Relaxed structures from a DFT study of cleavage through a sheet of interstitial H in the (01-12) plane of Al2O3 (R-3c); corundum-type structure, 8.2 H per nm² or 2 per primitive cell of the plane, neutral cell, cut between atomic planes 1.35 Å apart, with O outermost on both sides

They can include metastable forms, forms that only their symmetry keeps from distorting, and reference structures, such as a clean host or a free molecule. Many lattices were held, and may come from another functional. Learned potentials proposed many of the starting structures, and made any amorphous part.

A slab (12 Al and 18 O atoms), relaxed in r2SCAN with the first 10 atoms held:
30
Lattice="4.7554 0 0 0 5.1259 0 0 0 21.6" pbc="T T F"
O 1.649 1.568 9.728
O 0.728 4.131 9.728
Al 0 2.339 10.085
Al 2.378 4.902 10.085
O 3.834 0.893 10.793
O 3.299 3.456 10.793
Al 2.378 2.009 11.501
Al 0 4.572 11.501
O 1.649 0.217 11.858
O 0.728 2.78 11.858
O 3.142 1.121 6.294
O 3.991 3.684 6.294
Al 4.618 2.016 6.701
Al 2.515 4.579 6.701
O 0.931 0.538 7.22
O 1.447 3.101 7.22
Al 2.36 1.656 7.986
Al 0.017 4.219 7.986
O 4.022 2.398 8.424
O 3.111 4.961 8.424
O 3.111 1.95 13.162
O 4.022 4.513 13.162
Al 2.36 0.13 13.6
Al 0.017 2.693 13.6
O 0.931 1.247 14.366
O 1.447 3.81 14.366
Al 2.515 2.333 14.885
Al 4.618 4.896 14.885
O 3.142 0.664 15.292
O 3.991 3.227 15.292

A slab (12 Al, 2 H and 18 O atoms), relaxed in r2SCAN with the first 10 atoms held:
32
Lattice="4.7554 0 0 0 5.1259 0 0 0 21.6" pbc="T T F"
O 1.649 1.568 9.728
O 0.728 4.131 9.728
Al 0 2.339 10.085
Al 2.378 4.902 10.085
O 3.834 0.893 10.793
O 3.299 3.456 10.793
Al 2.378 2.009 11.501
Al 0 4.572 11.501
O 1.649 0.217 11.858
O 0.728 2.78 11.858
O 3.142 1.12 6.296
O 3.991 3.683 6.296
Al 4.618 2.014 6.7
Al 2.515 4.577 6.7
O 0.931 0.538 7.22
O 1.447 3.101 7.221
Al 2.36 1.655 7.984
Al 0.017 4.217 7.984
O 4.022 2.396 8.425
O 3.111 4.959 8.425
O 3.091 1.947 13.191
O 3.999 4.46 13.185
Al 4.738 2.674 13.531
Al 2.367 0.174 13.605
O 0.898 1.26 14.316
O 1.412 3.845 14.353
Al 4.664 4.939 14.836
Al 2.322 2.291 15.197
O 3.168 0.632 15.288
O 4.005 3.202 15.398
H 4.613 2.782 16.047
H 1.54 2.47 16.614

A slab (12 Al, 2 H and 18 O atoms), relaxed in r2SCAN with the first 10 atoms held:
32
Lattice="4.7554 0 0 0 5.1259 0 0 0 21.6" pbc="T T F"
O 1.649 1.568 6.544
O 0.728 4.131 6.544
Al 0 2.339 6.901
Al 2.378 4.902 6.901
O 3.834 0.893 7.609
O 3.299 3.456 7.609
Al 2.378 2.009 8.317
Al 0 4.572 8.317
O 1.649 0.217 8.674
O 0.728 2.78 8.674
O 3.142 1.121 3.109
O 3.991 3.684 3.109
Al 4.618 2.016 3.517
Al 2.515 4.578 3.517
O 0.931 0.539 4.036
O 1.447 3.102 4.036
Al 2.36 1.656 4.802
Al 0.018 4.219 4.802
O 4.022 2.398 5.24
O 3.111 4.961 5.24
O 3.111 1.951 9.978
O 4.022 4.514 9.978
Al 2.36 0.13 10.416
Al 0.018 2.692 10.416
O 0.931 1.247 11.182
O 1.447 3.81 11.182
Al 2.515 2.333 11.702
Al 4.618 4.896 11.701
O 3.142 0.664 12.109
O 3.991 3.227 12.109
H 0.202 3.667 17.753
H 0.266 3.628 18.491

A slab (12 Al, 2 H and 18 O atoms), relaxed in r2SCAN with the first 10 atoms held:
32
Lattice="4.7554 0 0 0 5.1259 0 0 0 21.6" pbc="T T F"
O 1.649 1.568 9.728
O 0.728 4.131 9.728
Al 0 2.339 10.085
Al 2.378 4.902 10.085
O 3.834 0.893 10.793
O 3.299 3.456 10.793
Al 2.378 2.009 11.501
Al 0 4.572 11.501
O 1.649 0.217 11.858
O 0.728 2.78 11.858
O 3.142 1.12 6.296
O 3.991 3.683 6.296
Al 4.618 2.014 6.7
Al 2.515 4.577 6.7
O 0.93 0.537 7.22
O 1.447 3.1 7.22
Al 2.36 1.654 7.984
Al 0.017 4.217 7.984
O 4.021 2.396 8.425
O 3.112 4.959 8.426
O 3.111 1.897 13.219
O 4.025 4.535 13.154
Al 2.381 0.183 13.536
Al 0.002 2.631 13.603
O 1.513 3.866 14.309
O 0.965 1.218 14.369
Al 0.002 4.83 14.814
Al 2.44 2.47 15.202
O 4.07 3.226 15.245
O 3.266 0.619 15.418
H 2.855 0.172 16.168
H 1.853 2.538 16.688

A slab (12 Al, 2 H and 18 O atoms), relaxed in r2SCAN with the first 10 atoms held:
32
Lattice="4.7554 0 0 0 5.1259 0 0 0 21.6" pbc="T T F"
O 1.649 1.568 9.728
O 0.728 4.131 9.728
Al 0 2.339 10.085
Al 2.378 4.902 10.085
O 3.834 0.893 10.793
O 3.299 3.456 10.793
Al 2.378 2.009 11.501
Al 0 4.572 11.501
O 1.649 0.217 11.858
O 0.728 2.78 11.858
O 3.14 1.124 6.292
O 3.991 3.686 6.292
Al 4.617 2.018 6.701
Al 2.515 4.58 6.701
O 0.929 0.54 7.219
O 1.447 3.103 7.219
Al 2.359 1.658 7.987
Al 0.018 4.221 7.987
O 4.022 2.399 8.423
O 3.111 4.962 8.423
O 3.108 1.95 13.17
O 4.019 4.51 13.159
Al 2.362 0.136 13.599
Al 0.017 2.687 13.598
O 0.932 1.243 14.361
O 1.45 3.814 14.355
Al 2.507 2.334 14.917
Al 4.624 4.894 14.869
O 3.151 0.658 15.296
O 4.006 3.222 15.3
H 1.229 2.575 16.699
H 1.915 2.468 16.997

A periodic cell of the crystal with a sheet of the guest (Al6HO9), relaxed in r2SCAN with its height free:
{"group": "P-1", "cell": {"a": 4.755, "b": 5.126, "c": 10.912, "alpha": 97.86, "beta": 102.59, "gamma": 90.0}, "sites": [["Al", "2i", 0.0518, 0.3432, 0.1014], ["Al", "2i", 0.1216, 0.8216, 0.2371], ["Al", "2i", 0.2161, 0.5129, 0.4323], ["Al", "2i", 0.2833, 0.9885, 0.5671], ["Al", "2i", 0.3799, 0.6815, 0.7615], ["Al", "2i", 0.448, 0.1533, 0.9], ["H", "2i", 0.4243, 0.4995, 0.9981], ["O", "2i", 0.0191, 0.52, 0.7304], ["O", "2i", 0.0564, 0.2508, 0.5001], ["O", "2i", 0.1025, 0.3092, 0.9332], ["O", "2i", 0.2089, 0.0196, 0.7288], ["O", "2i", 0.2832, 0.0845, 0.1689], ["O", "2i", 0.3051, 0.8293, 0.9332], ["O", "2i", 0.352, 0.8529, 0.3993], ["O", "2i", 0.3934, 0.5862, 0.1756], ["O", "2i", 0.4539, 0.6491, 0.6006]]}

A periodic cell of the crystal with a sheet of the guest (Al6HO9), relaxed in r2SCAN with its height free:
{"group": "P-1", "cell": {"a": 4.755, "b": 5.126, "c": 10.926, "alpha": 97.85, "beta": 102.57, "gamma": 90.0}, "sites": [["Al", "2i", 0.0536, 0.3447, 0.1004], ["Al", "2i", 0.122, 0.8219, 0.2368], ["Al", "2i", 0.2159, 0.5132, 0.4321], ["Al", "2i", 0.2831, 0.9888, 0.5669], ["Al", "2i", 0.3785, 0.6816, 0.7602], ["Al", "2i", 0.4466, 0.1534, 0.8994], ["H", "2i", 0.4628, 0.5307, 0.974], ["O", "2i", 0.0183, 0.52, 0.7302], ["O", "2i", 0.0564, 0.2509, 0.5002], ["O", "2i", 0.1019, 0.3087, 0.9323], ["O", "2i", 0.2084, 0.019, 0.7285], ["O", "2i", 0.2844, 0.0852, 0.1689], ["O", "2i", 0.3042, 0.8288, 0.9335], ["O", "2i", 0.352, 0.8532, 0.3991], ["O", "2i", 0.3951, 0.586, 0.1761], ["O", "2i", 0.4536, 0.6492, 0.6002]]}
